Relaxed point defects in BeZnTe2 (Cmmm)

Each is one defect in a periodic cell, named by the atoms that it adds and removes. Nearby atoms may have rearranged, and its site needn't be the most stable one. Unless it was free, the lattice is the bulk crystal's, which may come from another functional.

One interstitial H atom (Be12HTe24Zn12, charge +1), relaxed in r2SCAN:
49
Lattice="9.9199 0 0 0 10.3817 0 0 0 12.5085" pbc="T T T"
Be 3.254 5.208 0.008
Te 4.911 7.056 0.001
H 3.547 1.327 2.092
Zn 5.609 2.165 2.082
Zn 9.865 3.395 2.086
Te 1.949 5.165 2.08
Te 7.892 5.207 2.082
Zn 9.911 6.97 2.084
Zn 4.982 8.581 2.085
Te 2.773 10.214 2.086
Te 6.935 10.359 2.081
Te 9.852 1.844 4.176
Te 4.946 3.374 4.214
Be 3.256 5.208 4.153
Be 6.6 5.245 4.194
Te 4.913 7.056 4.168
Te 9.86 8.505 4.183
Be 8.226 10.358 4.2
Be 1.535 10.371 4.26
Te 1.96 5.163 6.243
Te 2.936 0.019 6.257
Zn 4.956 1.772 6.272
Zn 9.859 3.402 6.261
Te 7.907 5.219 6.265
Zn 9.915 6.968 6.281
Zn 4.897 8.59 6.265
Te 6.904 10.351 6.261
Be 1.622 0.027 8.339
Te 9.868 1.844 8.336
Te 4.944 3.344 8.333
Be 3.268 5.168 8.334
Be 6.588 5.209 8.338
Te 4.906 7.028 8.336
Te 9.913 8.547 8.334
Be 8.231 10.364 8.335
Te 2.94 0.017 10.421
Zn 4.954 1.774 10.396
Zn 9.862 3.398 10.415
Te 1.959 5.163 10.424
Te 7.911 5.214 10.411
Zn 9.915 6.968 10.386
Zn 4.901 8.588 10.411
Te 6.906 10.357 10.411
Be 1.537 10.373 12.417
Te 9.852 1.843 12.503
Te 4.945 3.373 12.459
Be 6.599 5.244 12.479
Te 9.868 8.502 12.489
Be 8.23 10.354 12.472

One interstitial H atom (Be12HTe24Zn12, charge -1), loosely relaxed in r2SCAN:
49
Lattice="9.9199 0 0 0 10.3817 0 0 0 12.5085" pbc="T T T"
Be 8.297 0.171 0.039
Be 6.585 5.015 0.045
Te 5.129 7.011 0.043
Te 9.754 8.557 0.043
Be 1.681 10.231 0.002
Te 6.947 0.189 2.106
Zn 4.798 1.809 2.097
Zn 0.159 3.367 2.103
Te 7.935 5.002 2.112
Te 1.977 5.344 2.103
Zn 9.767 6.974 2.105
Zn 5.117 8.594 2.109
Te 2.98 10.218 2.109
Be 8.299 0.17 4.174
Te 0.21 1.867 4.231
Te 4.754 3.319 4.227
Be 6.585 5.016 4.181
Be 3.281 5.338 4.212
Te 5.131 7.015 4.18
Te 9.755 8.555 4.175
Be 1.683 10.23 4.219
Zn 9.692 6.97 6.243
Zn 5.191 8.601 6.248
Te 7.006 0.179 6.256
Te 7.878 5.009 6.265
Te 1.961 5.448 6.292
Te 3.003 10.124 6.298
Zn 4.861 1.754 6.365
Zn 0.103 3.435 6.374
Be 8.339 0.252 8.36
Te 0.26 1.857 8.365
Te 4.711 3.325 8.362
Be 6.545 4.937 8.367
Be 2.941 6.455 8.359
Te 5.295 7.067 8.363
H 2.482 7.788 8.364
Te 9.586 8.502 8.359
Be 2.018 9.119 8.365
Zn 4.863 1.743 10.352
Zn 0.1 3.444 10.354
Te 1.959 5.451 10.426
Te 3.004 10.118 10.436
Te 7.008 0.173 10.466
Te 7.876 5.016 10.47
Zn 9.694 6.976 10.483
Zn 5.19 8.595 10.484
Te 0.208 1.867 12.488
Te 4.752 3.319 12.484
Be 3.278 5.337 12.506

One interstitial H atom (Be12HTe24Zn12, atomic moments summing to 0.7 μB), loosely relaxed in r2SCAN:
49
Lattice="9.9199 0 0 0 10.3817 0 0 0 12.5085" pbc="T T T"
Te 4.747 3.333 -0.001
Be 6.577 5.022 0.04
Be 3.276 5.349 0.022
Te 5.119 7.019 0.03
Te 9.748 8.56 0.04
Be 1.668 10.232 0.006
Be 8.295 0.177 0.061
Te 6.938 0.187 2.115
Zn 4.795 1.799 2.106
Zn 0.164 3.38 2.092
Te 7.947 5.001 2.097
Te 1.966 5.357 2.113
Zn 9.758 6.974 2.109
Zn 5.123 8.598 2.1
Te 2.992 10.209 2.1
Be 8.307 0.167 4.178
Te 0.215 1.861 4.221
Te 4.766 3.321 4.227
Be 6.592 5.015 4.155
Be 3.297 5.339 4.209
Te 5.139 7.014 4.176
Te 9.763 8.548 4.189
Be 1.685 10.223 4.196
Zn 5.197 8.605 6.239
Te 7.011 0.186 6.26
Zn 4.854 1.748 6.346
Zn 0.162 3.442 6.323
Te 7.89 4.981 6.255
Te 1.988 5.438 6.294
Zn 9.682 6.953 6.256
Te 2.997 10.129 6.29
Be 6.555 4.941 8.347
Be 2.023 9.105 8.343
Be 8.325 0.244 8.383
Te 0.221 1.88 8.356
Te 4.749 3.293 8.377
Be 2.938 6.464 8.381
Te 5.296 7.064 8.359
H 2.484 7.786 8.364
Te 9.584 8.503 8.365
Zn 4.8 1.737 10.424
Zn 0.115 3.453 10.359
Te 1.965 5.451 10.437
Te 2.971 10.126 10.431
Te 6.99 0.198 10.476
Te 7.872 5.003 10.468
Zn 9.682 6.967 10.49
Zn 5.194 8.605 10.472
Te 0.203 1.87 12.477
